Relaxed surfaces of Ni2V8O15 (C2/c)

Miller indices refer to the conventional cell with roughly a = 9.8 Å, b = 5.1 Å, c = 21.0 Å, beta = 94.2°. A slab's termination, or an adsorbate's site, needn't be the most stable one. Unless it was free, the lattice is the bulk crystal's, which may come from another functional.

A (113) slab (12 Ni, 90 O and 48 V atoms, net moment 60 μB), relaxed in r2SCAN with the first 50 atoms held:
150
Lattice="5.4427 0 0 0.042 24.6755 0 0 0 24.2067" pbc="T T F"
O 4.844 2.943 10.948
O 4.768 7.823 10.93
O 4.801 12.817 10.949
O 2.046 21.785 10.925
O 2.082 1.959 10.952
O 2.063 6.931 10.981
O 2.058 11.917 10.986
O 2.164 16.798 10.968
O 4.82 17.779 10.962
O 4.788 22.647 11.036
V 0.223 1.255 11.345
V 2.977 18.511 11.344
Ni 2.913 3.709 11.36
V 0.193 6.127 11.411
V 2.951 8.658 11.383
V 0.217 11.108 11.37
V 2.918 13.541 11.422
Ni 0.196 16.029 11.386
V 0.231 20.974 11.414
V 2.946 23.431 11.391
O 4.102 0.311 12.093
O 1.353 4.643 12.139
O 1.418 9.617 12.056
O 4.082 10.21 12.056
O 1.375 19.397 12.054
O 4.132 20.033 12.068
O 1.383 24.365 12.114
O 4.11 5.278 12.152
O 1.403 14.465 12.151
O 4.067 15.058 12.15
V 2.539 1.244 12.816
V 5.253 3.701 12.793
Ni 5.289 8.647 12.82
V 2.566 11.135 12.785
V 5.268 13.568 12.837
V 2.534 16.018 12.824
V 5.292 18.548 12.796
Ni 2.572 20.966 12.847
V 2.508 6.165 12.863
V 5.262 23.421 12.862
O 0.696 2.029 13.17
O 0.665 6.897 13.244
O 3.321 7.877 13.239
O 3.427 12.758 13.22
O 3.422 17.745 13.226
O 3.439 2.89 13.282
O 0.684 11.858 13.258
O 0.717 16.853 13.277
O 0.641 21.732 13.258
O 3.403 22.716 13.254
O 1.46 10.234 7.264
O 4.206 24.36 7.274
O 1.496 0.433 7.414
O 4.267 4.406 7.392
O 1.577 5.318 7.364
O 4.213 9.494 7.422
O 4.266 14.436 7.354
O 1.566 15.23 7.394
O 4.338 19.37 7.366
O 1.565 20.237 7.424
V 5.177 1.042 7.798
V 2.559 3.95 7.824
Ni 5.176 6.116 7.812
V 2.442 8.785 7.81
V 5.268 10.96 7.84
V 2.499 13.681 7.843
Ni 2.481 18.56 7.808
V 5.289 20.763 7.831
V 5.221 15.912 7.859
V 2.536 23.549 7.856
O 3.683 12.087 8.286
O 0.899 12.638 8.289
O 3.68 21.913 8.34
O 0.959 22.496 8.299
O 3.623 2.171 8.391
O 0.956 2.784 8.392
O 3.565 7.133 8.375
O 0.891 7.737 8.417
O 3.662 16.951 8.429
O 0.871 17.548 8.395
V 4.865 3.669 9.136
V 4.813 13.562 9.114
V 2.172 21.054 9.099
V 2.063 1.264 9.174
V 2.041 6.221 9.166
V 4.741 8.599 9.186
Ni 2.148 11.16 9.159
V 2.078 16.062 9.174
V 4.783 18.472 9.18
Ni 4.877 23.401 9.201
O 0.178 0.495 9.595
O 2.963 4.526 9.563
O 0.249 5.381 9.649
O 2.884 9.381 9.608
O 0.099 10.322 9.611
O 2.943 14.336 9.623
O 0.248 15.231 9.589
O 2.98 19.318 9.625
O 0.229 20.204 9.612
O 2.903 24.225 9.621
O 2.581 0.451 14.585
O 5.256 4.471 14.595
O 2.505 5.357 14.581
O 5.236 9.444 14.617
O 2.541 10.339 14.584
O 5.386 14.354 14.596
O 2.601 15.294 14.599
O 5.235 19.295 14.558
O 2.522 20.149 14.644
O 5.307 24.18 14.612
Ni 0.608 1.275 15.005
V 0.701 6.204 15.027
V 3.406 8.614 15.033
Ni 3.337 13.516 15.047
V 0.744 16.077 15.021
V 3.443 18.455 15.041
V 3.422 23.412 15.033
V 3.313 3.622 15.108
V 0.672 11.114 15.093
V 0.62 21.007 15.071
O 4.614 7.128 15.811
O 1.822 7.725 15.778
O 4.594 16.938 15.79
O 1.919 17.542 15.831
O 4.529 21.891 15.815
O 1.862 22.504 15.816
O 4.525 2.18 15.908
O 1.805 2.762 15.867
O 4.586 12.038 15.917
O 1.802 12.589 15.92
V 0.264 8.763 16.348
V 2.948 1.127 16.351
V 0.196 3.913 16.376
Ni 3.004 6.115 16.398
V 2.986 10.994 16.364
V 0.216 13.715 16.367
V 3.042 15.89 16.397
Ni 0.309 18.56 16.395
V 2.926 20.726 16.383
V 0.307 23.633 16.409
O 3.92 4.439 16.783
O 1.147 5.306 16.84
O 3.919 9.446 16.812
O 1.272 15.182 16.785
O 3.908 19.358 16.843
O 1.218 20.27 16.815
O 3.989 24.242 16.792
O 1.279 0.316 16.932
O 1.219 10.24 16.852
O 4.025 14.441 16.943

A (10-2) slab (12 Ni, 90 O and 48 V atoms, net moment 60 μB), relaxed in r2SCAN with the first 50 atoms held:
150
Lattice="4.9445 0 0 0 27.2127 0 0 0 24.1722" pbc="T T F"
O 0.42 4.196 10.918
O 0.474 9.551 10.932
O 4.524 17.802 10.918
O 4.471 23.157 10.932
O 4.499 1.442 10.961
O 4.507 6.911 10.975
O 4.4 12.35 10.959
O 0.446 15.048 10.961
O 0.438 20.518 10.975
O 0.544 25.956 10.959
V 1.288 0.594 11.376
V 3.694 3.32 11.371
V 1.215 6.015 11.368
V 3.754 8.765 11.391
Ni 1.218 11.497 11.361
V 3.657 14.201 11.376
V 1.25 16.927 11.371
V 3.73 19.621 11.368
V 1.19 22.372 11.391
Ni 3.726 25.103 11.361
O 2.17 2.127 12.038
O 2.806 4.907 12.027
O 2.774 15.733 12.038
O 2.139 18.513 12.027
O 2.186 7.589 12.086
O 2.806 10.27 12.146
O 2.17 13.05 12.134
O 2.759 21.195 12.086
O 2.139 23.877 12.146
O 2.774 26.657 12.134
V 3.657 0.977 12.796
Ni 1.218 3.681 12.811
V 3.754 6.412 12.781
V 1.215 9.162 12.804
V 3.694 11.857 12.801
V 1.288 14.583 12.796
Ni 3.726 17.287 12.811
V 1.19 20.018 12.781
V 3.73 22.769 12.804
V 1.25 25.463 12.801
O 0.446 0.129 13.211
O 4.4 2.828 13.214
O 0.474 5.626 13.24
O 4.507 8.266 13.197
O 4.499 13.736 13.211
O 0.544 16.434 13.214
O 4.471 19.233 13.24
O 0.438 21.872 13.197
O 0.42 10.981 13.254
O 4.524 24.588 13.254
O 2.771 7.472 7.306
O 2.174 21.079 7.306
O 3.016 2.006 7.414
O 2.096 4.718 7.41
O 2.065 10.144 7.361
O 2.886 12.832 7.354
O 1.928 15.613 7.414
O 2.849 18.324 7.41
O 2.879 23.751 7.361
O 2.058 26.438 7.354
Ni 1.337 1.072 7.796
V 3.606 3.735 7.819
V 1.375 6.494 7.827
V 1.443 11.933 7.846
Ni 3.607 14.678 7.796
V 1.338 17.341 7.819
V 3.569 20.1 7.827
V 3.501 25.54 7.846
V 3.582 9.161 7.858
V 1.363 22.767 7.858
O 4.685 5.32 8.237
O 0.26 18.926 8.237
O 0.285 8.079 8.288
O 4.66 21.686 8.288
O 0.321 2.641 8.39
O 4.654 10.793 8.36
O 4.623 16.247 8.39
O 0.291 24.399 8.36
O 0.338 13.447 8.45
O 4.607 27.053 8.45
V 3.758 1.421 9.103
V 1.171 4.167 9.132
V 1.224 9.609 9.119
V 1.187 15.028 9.103
V 3.774 17.773 9.132
V 3.721 23.216 9.119
Ni 3.734 6.844 9.151
V 3.701 12.375 9.166
Ni 1.21 20.45 9.151
V 1.243 25.982 9.166
O 2.058 0.574 9.624
O 2.925 3.342 9.582
O 1.948 6.043 9.592
O 2.924 8.798 9.62
O 2.03 11.442 9.584
O 2.886 14.18 9.624
O 2.02 16.948 9.582
O 2.996 19.65 9.592
O 2.02 22.405 9.62
O 2.915 25.048 9.584
O 2.886 0.997 14.548
O 2.058 14.603 14.548
O 2.03 3.736 14.589
O 2.924 6.379 14.553
O 1.948 9.134 14.58
O 2.925 11.835 14.591
O 2.915 17.342 14.589
O 2.02 19.985 14.553
O 2.996 22.74 14.58
O 2.02 25.442 14.591
V 3.701 2.802 15.006
Ni 3.734 8.334 15.022
V 1.171 11.01 15.04
V 1.243 16.408 15.006
Ni 1.21 21.94 15.022
V 3.774 24.617 15.04
V 1.187 0.15 15.069
V 1.224 5.568 15.053
V 3.758 13.756 15.069
V 3.721 19.174 15.053
O 0.338 1.73 15.722
O 4.607 15.337 15.722
O 4.654 4.385 15.812
O 0.321 12.537 15.782
O 0.291 17.991 15.812
O 4.623 26.143 15.782
O 0.285 7.098 15.884
O 4.685 9.858 15.935
O 4.66 20.704 15.884
O 0.26 23.464 15.935
V 1.443 3.244 16.326
V 3.582 6.016 16.314
V 1.375 8.684 16.345
V 3.501 16.85 16.326
V 1.363 19.623 16.314
V 3.569 22.29 16.345
Ni 3.607 0.499 16.376
V 3.606 11.442 16.353
Ni 1.337 14.105 16.376
V 1.338 25.049 16.353
O 2.886 2.346 16.818
O 2.065 5.033 16.811
O 2.096 10.46 16.763
O 3.016 13.171 16.758
O 2.058 15.952 16.818
O 2.879 18.639 16.811
O 2.849 24.066 16.763
O 1.928 26.777 16.758
O 2.771 7.705 16.866
O 2.174 21.312 16.866

A (101) slab (12 Ni, 90 O and 48 V atoms, net moment 60 μB), relaxed in r2SCAN with the first 60 atoms held:
150
Lattice="4.9445 0 0 0 23.2433 0 0 0 28.0196" pbc="T T F"
Ni 3.726 1.675 11.54
Ni 3.69 13.297 11.54
O 2.91 5.929 11.626
O 4.507 17.55 11.626
O 0.287 4.653 11.88
O 2.186 16.274 11.88
O 2.91 3.376 12.134
O 4.507 14.998 12.134
Ni 3.726 7.63 12.22
Ni 3.69 19.252 12.22
V 1.25 9.106 12.376
V 1.222 20.728 12.376
O 0.544 1.76 12.479
O 1.928 13.382 12.479
O 2.774 0.416 12.734
O 4.642 12.038 12.734
O 2.026 10.79 13.007
O 0.446 22.412 13.007
V 1.257 3.438 13.112
V 1.215 15.06 13.112
V 3.663 4.901 13.224
V 3.754 16.523 13.224
O 4.524 9.231 13.354
O 2.893 20.852 13.354
O 2.139 7.946 13.641
O 0.333 19.567 13.641
O 4.471 6.559 13.9
V 3.76 10.889 13.946
O 2.946 18.181 13.9
V 3.657 22.511 13.946
V 1.288 0.732 14.074
O 1.999 5.063 14.119
V 1.184 12.354 14.074
O 0.474 16.684 14.119
O 4.611 3.676 14.378
O 2.806 15.298 14.378
O 2.052 2.391 14.665
O 0.42 14.013 14.665
V 1.19 6.72 14.796
V 1.282 18.342 14.796
V 3.73 8.183 14.908
V 3.687 19.805 14.908
O 4.499 0.831 15.012
O 2.918 12.453 15.012
O 0.302 11.206 15.286
O 2.17 22.827 15.286
O 3.017 9.861 15.541
O 4.4 21.483 15.541
V 3.723 2.515 15.643
V 3.694 14.137 15.643
Ni 1.254 3.992 15.799
Ni 1.218 15.613 15.799
O 0.438 8.245 15.885
O 2.034 19.867 15.885
O 2.759 6.969 16.14
O 4.658 18.591 16.14
O 0.438 5.693 16.394
O 2.034 17.315 16.394
Ni 1.254 9.946 16.48
Ni 1.218 21.568 16.48
Ni 1.219 11.217 7.742
Ni 1.254 22.838 7.742
O 2.745 2.377 7.756
O 4.672 13.998 7.756
O 0.369 1.221 7.967
O 2.103 12.843 7.967
O 4.403 11.263 8.304
O 3.014 22.884 8.304
O 2.112 9.798 8.521
O 0.36 21.419 8.521
V 3.738 6.94 8.602
V 3.679 18.561 8.602
V 3.634 1.344 8.74
V 3.782 12.966 8.74
O 4.535 8.498 8.786
O 2.881 20.12 8.786
V 1.22 2.603 9.018
V 1.252 14.225 9.018
O 2.036 6.958 9.086
O 0.436 18.58 9.086
O 4.565 5.592 9.375
O 2.852 17.214 9.375
O 1.984 4.209 9.678
V 1.309 8.653 9.723
V 3.649 10.11 9.681
O 0.488 15.83 9.678
V 1.163 20.275 9.723
V 3.768 21.731 9.681
O 4.462 2.78 9.882
O 2.955 14.401 9.882
O 2.146 1.403 10.158
O 0.326 13.025 10.158
O 4.533 0.092 10.427
O 2.884 11.713 10.427
V 3.614 4.39 10.582
V 1.254 5.823 10.594
V 3.803 16.012 10.582
V 1.218 17.444 10.594
O 0.428 10.157 10.761
O 2.045 21.779 10.761
O 2.776 8.92 11.008
O 4.641 20.542 11.008
O 0.559 7.536 11.27
O 1.913 19.158 11.27
V 1.225 0.204 11.371
V 1.248 11.825 11.371
V 3.736 11.454 16.599
V 3.681 23.076 16.599
O 3.029 4.083 16.753
O 4.388 15.704 16.753
O 0.314 2.704 17.035
O 2.158 14.326 17.035
O 2.892 1.467 17.284
O 4.525 13.088 17.284
V 3.727 5.781 17.431
V 1.156 7.218 17.429
V 3.689 17.403 17.431
V 1.317 18.84 17.429
O 2.072 11.535 17.624
O 0.4 23.157 17.624
O 4.668 10.247 17.899
O 2.748 21.868 17.899
O 1.926 8.854 18.182
O 0.547 20.476 18.182
V 3.785 2.952 18.306
V 3.632 14.573 18.306
V 1.177 1.585 18.388
O 4.488 7.376 18.446
V 1.296 13.207 18.388
O 2.929 18.998 18.446
O 2.109 6.032 18.65
O 0.363 17.654 18.65
V 3.678 8.997 18.803
V 3.739 20.619 18.803
O 4.505 4.65 18.942
O 2.912 16.271 18.942
V 1.378 10.561 19.121
V 1.094 22.183 19.121
O 2.066 3.146 19.257
O 0.407 14.768 19.257
V 1.257 4.706 19.435
V 1.215 16.327 19.435
O 4.553 1.82 19.548
O 2.864 13.442 19.548
O 1.936 0.378 19.822
O 0.536 12 19.822
O 2.952 10.202 20.136
O 4.465 21.823 20.136
Ni 3.749 0.318 20.288
Ni 3.668 11.94 20.288

A (112) slab (12 Ni, 90 O and 48 V atoms, net moment 60 μB), relaxed in r2SCAN with the first 60 atoms held:
150
Lattice="5.4427 0 0 -2.204 22.4996 0 0 0 28.0014" pbc="T T F"
V 2.508 6.207 11.753
O 3.321 7.957 11.846
O 4.102 0.305 11.941
V 3.428 18.736 11.921
O 0.665 6.99 12.01
O 2.574 15.509 11.993
V -0.189 3.764 12.082
O -0.863 22.195 12.062
O -0.082 14.542 12.157
V 0.731 16.293 12.251
V 2.539 1.343 12.503
O 0.696 2.175 12.726
O 3.439 3.043 12.696
Ni 3.393 13.851 12.695
O 1.886 17.912 12.719
O 2.555 10.611 12.784
O -0.871 17.283 12.809
O -0.188 9.729 12.967
V 3.016 21.384 12.953
V 0.672 11.401 13.133
Ni 0.326 18.96 13.336
V 3.413 8.992 13.476
O 1.157 20.753 13.455
O 2.522 5.679 13.575
O 1.821 13.017 13.606
O -1.605 19.782 13.619
O -0.843 12.432 13.703
V 3.046 16.566 13.678
O -0.183 4.807 13.769
V 0.705 6.577 13.886
V 0.288 14.073 14.115
O 1.176 15.842 14.233
V 3.39 4.084 14.324
O 1.836 8.218 14.298
O 2.598 0.867 14.383
O 4.614 7.632 14.395
O 3.914 14.97 14.427
V 3.022 11.657 14.525
O 3.075 22.397 14.546
Ni 0.667 1.69 14.665
V 0.32 9.248 14.868
O 1.181 10.921 15.035
V 1.216 21.765 15.048
O 1.864 3.366 15.193
O 3.88 10.038 15.218
O 4.549 2.737 15.283
Ni 3.043 6.799 15.306
O 2.997 17.607 15.305
O 0.297 18.475 15.275
V -1.546 19.306 15.498
V 0.262 4.357 15.75
O 1.075 6.107 15.844
V 1.182 16.886 15.919
O -0.348 20.955 15.939
O 3.861 5.14 16.008
O 0.328 13.659 15.991
V 3.008 1.914 16.08
O 2.334 20.345 16.06
O 3.115 12.692 16.155
V 3.928 14.443 16.249
O -0.134 22.328 7.359
O -0.723 17.385 8.037
V 0.198 20.651 8.089
O 2.043 16.482 8.168
V 3.005 17.924 8.365
O -1.349 19.785 8.575
Ni 0.209 15.782 8.738
O 1.428 19.239 8.662
O -0.688 12.423 8.89
V 1.87 0.529 9.013
O 2.013 11.63 8.971
V 2.966 13.168 9.233
Ni 2.646 20.826 9.399
O 0.184 0.091 9.481
O -1.387 14.873 9.488
O 4.663 7.446 9.57
V 0.249 10.961 9.577
O 1.403 14.286 9.625
V -0.113 18.405 9.628
O 0.737 21.633 9.655
O 1.973 6.746 9.849
V 3.021 8.28 9.989
V 2.521 15.906 10.117
O 4.092 10.003 10.171
O 3.415 17.7 10.232
V 0.205 6.114 10.344
O 1.434 9.456 10.268
O 2.049 1.771 10.406
O 4.768 2.679 10.438
O 0.712 16.816 10.414
V -0.175 13.53 10.507
Ni 2.946 3.529 10.758
V 2.562 11.047 10.85
V 0.141 1.237 11.037
O 3.438 12.774 11.049
O 4.087 5.199 11.138
O 1.313 4.577 11.184
O 0.692 11.896 11.228
Ni -0.1 8.676 11.283
O -0.223 19.464 11.256
O 2.52 20.311 11.282
V 0.695 21.142 11.565
V -1.922 21.968 16.535
O 3.901 0.331 16.737
Ni 1.106 12.005 16.713
O 1.204 1.181 16.752
O 0.298 8.761 16.776
O 2.328 15.45 16.816
O -0.32 16.028 16.788
V 0.742 19.545 16.91
O 2.994 7.882 16.951
V 3.87 9.609 17.153
Ni 3.521 17.082 17.195
V 1.159 7.125 17.493
O -1.084 18.86 17.486
O 0.247 3.829 17.586
O 1.662 17.929 17.604
O 2.989 2.954 17.74
O -0.433 11.204 17.725
O 2.343 10.654 17.843
V 0.801 14.628 17.844
V 3.887 4.739 17.879
V 3.46 12.355 18.015
O -0.984 13.913 18.17
O 1.743 13.225 18.333
V 1.03 2.2 18.395
O -0.425 6.365 18.377
V 0.75 9.69 18.433
O -1.899 21.417 18.414
O 2.365 5.782 18.503
O 0.778 20.561 18.52
Ni 1.548 22.365 18.641
V 3.463 7.487 18.769
O 4.42 9.027 19.028
O 1.676 8.228 19.12
Ni 0.749 4.883 19.244
V -1.301 19.687 19.212
O 4.955 1.464 19.26
O 1.098 15.849 19.257
O 2.241 0.9 19.433
V 1.37 17.549 19.388
V 3.37 2.706 19.59
O 4.325 4.148 19.821
O 1.651 3.284 19.904
O 2.598 18.932 19.93
V -1.554 22.453 19.998
O 0.039 18.484 20.074
V 1.13 20.315 20.329
O -0.6 20.863 20.658
O 2.23 21.637 20.683

A (20-3) slab (12 Ni, 90 O and 48 V atoms, net moment 60 μB), relaxed in r2SCAN with the first 66 atoms held:
150
Lattice="4.9445 0 0 2.4723 24.2816 0 0 0 28.4187" pbc="T T F"
O 2.17 9.524 11.525
V 3.754 13.872 11.617
O 0.438 0.643 11.795
O 4.507 15.767 11.751
V 1.19 2.538 11.929
O 2.774 6.886 12.021
Ni 1.218 11.176 12.056
O 6.996 22.231 12.146
O 5.418 13.164 12.189
V 6.202 24.097 12.319
O 2.139 4.139 12.449
V 3.657 8.5 12.446
O 4.4 10.393 12.582
O 2.918 19.514 12.601
V 3.723 21.433 12.725
O 2.759 1.479 12.793
V 1.25 5.806 12.86
O 5.391 7.725 12.984
O 1.928 16.846 13.003
V 6.129 18.739 13.139
O 4.611 23.1 13.136
V 3.73 3.142 13.266
O 4.524 5.008 13.439
O 2.946 14.075 13.396
Ni 3.69 16.063 13.529
O 5.247 20.353 13.564
V 1.19 0.42 13.656
O 0.438 2.315 13.79
O 2.034 11.471 13.834
V 6.226 13.367 13.968
O 4.642 17.715 14.06
Ni 6.199 22.005 14.095
O 2.893 8.778 14.185
O 6.943 23.993 14.227
V 3.687 10.644 14.358
O 5.278 14.968 14.488
V 3.76 19.329 14.485
O 2.026 6.061 14.64
O 3.017 21.222 14.621
V 1.222 7.98 14.764
O 4.658 12.308 14.831
V 6.166 16.635 14.899
O 3.017 3.393 15.042
O 2.026 18.554 15.022
V 3.76 5.286 15.177
O 5.278 9.647 15.174
V 3.687 13.971 15.305
O 1.999 0.622 15.435
O 2.893 15.837 15.478
Ni 1.254 2.61 15.567
O 4.642 6.9 15.602
V 1.282 11.248 15.695
O 2.034 13.144 15.829
O 5.383 22.3 15.873
V 6.135 24.195 16.007
O 5.247 4.262 16.099
Ni 3.69 8.552 16.134
O 4.524 19.607 16.224
O 2.946 10.54 16.266
V 3.73 21.473 16.396
O 4.611 1.515 16.527
V 1.184 5.876 16.524
O 1.928 7.769 16.66
O 5.391 16.89 16.679
V 6.195 18.809 16.803
O 2.759 23.136 16.87
O 2.079 5.757 7.144
O 2.915 3.174 7.682
V 3.45 4.993 7.727
O 2.183 0.593 8.104
O 4.533 6.584 8.202
V 1.373 2.328 8.389
O 5.255 4.009 8.561
O 5.335 22.187 8.602
V 6.06 23.995 8.751
V 1.168 5.781 8.934
O 4.679 1.349 8.971
O 4.407 19.519 9.007
V 3.821 21.282 9.148
O 5.368 16.774 9.349
O 2.743 22.909 9.333
O 2.003 7.528 9.44
V 3.761 3.006 9.513
Ni 6.09 18.659 9.52
O 2.931 5.041 9.606
V 3.746 7.012 9.809
O 4.552 14.127 9.769
O 2.16 20.295 9.882
Ni 1.213 0.263 10.02
V 3.92 15.964 9.965
O 5.293 11.472 10.125
O 2.05 2.339 10.165
O 2.818 17.55 10.345
V 6.07 13.23 10.381
V 6.252 21.908 10.392
O 4.449 8.712 10.535
O 5.471 23.837 10.561
V 3.805 10.65 10.733
O 2.199 14.92 10.653
O 5.276 6.1 10.814
V 3.667 19.202 10.775
O 2.77 12.252 10.999
O 4.496 21.169 10.953
V 1.228 7.977 11.12
V 6.189 16.593 11.213
O 4.492 3.263 11.316
O 5.371 18.447 11.406
Ni 3.687 5.095 11.586
V 3.713 3.168 16.939
O 2.931 5.09 17.077
O 4.418 14.211 17.068
V 3.633 16.13 17.239
O 2.139 20.485 17.267
V 1.233 0.526 17.351
O 5.396 11.491 17.45
O 2.098 2.366 17.563
Ni 6.205 13.496 17.622
O 2.778 17.747 17.729
V 6.008 22.022 17.664
O 4.502 8.892 17.879
O 5.408 23.926 17.891
V 3.695 10.771 18.064
Ni 3.796 19.381 18.096
O 5.356 6.185 18.245
O 2.208 15.138 18.305
O 4.518 21.275 18.263
V 1.228 8.036 18.43
V 6.062 16.782 18.489
O 5.483 18.524 18.636
O 4.536 3.468 18.714
O 2.753 12.403 18.659
V 3.642 5.435 18.898
V 3.842 14.037 18.881
O 0.549 0.834 19.042
O 2.18 9.714 18.988
O 4.561 15.85 19.025
V 6.053 11.4 19.248
O 2.81 7.087 19.276
Ni 3.721 0.429 19.396
V 1.322 2.587 19.411
O 5.235 13.148 19.542
V 3.925 8.668 19.674
O 2.178 4.306 19.768
O 4.531 10.503 19.888
Ni 1.163 5.943 20.117
O 2.878 1.831 20.231
O 5.371 7.855 20.282
V 3.96 3.332 20.513
O 4.396 5.181 20.6
O 0.394 2.663 21.194
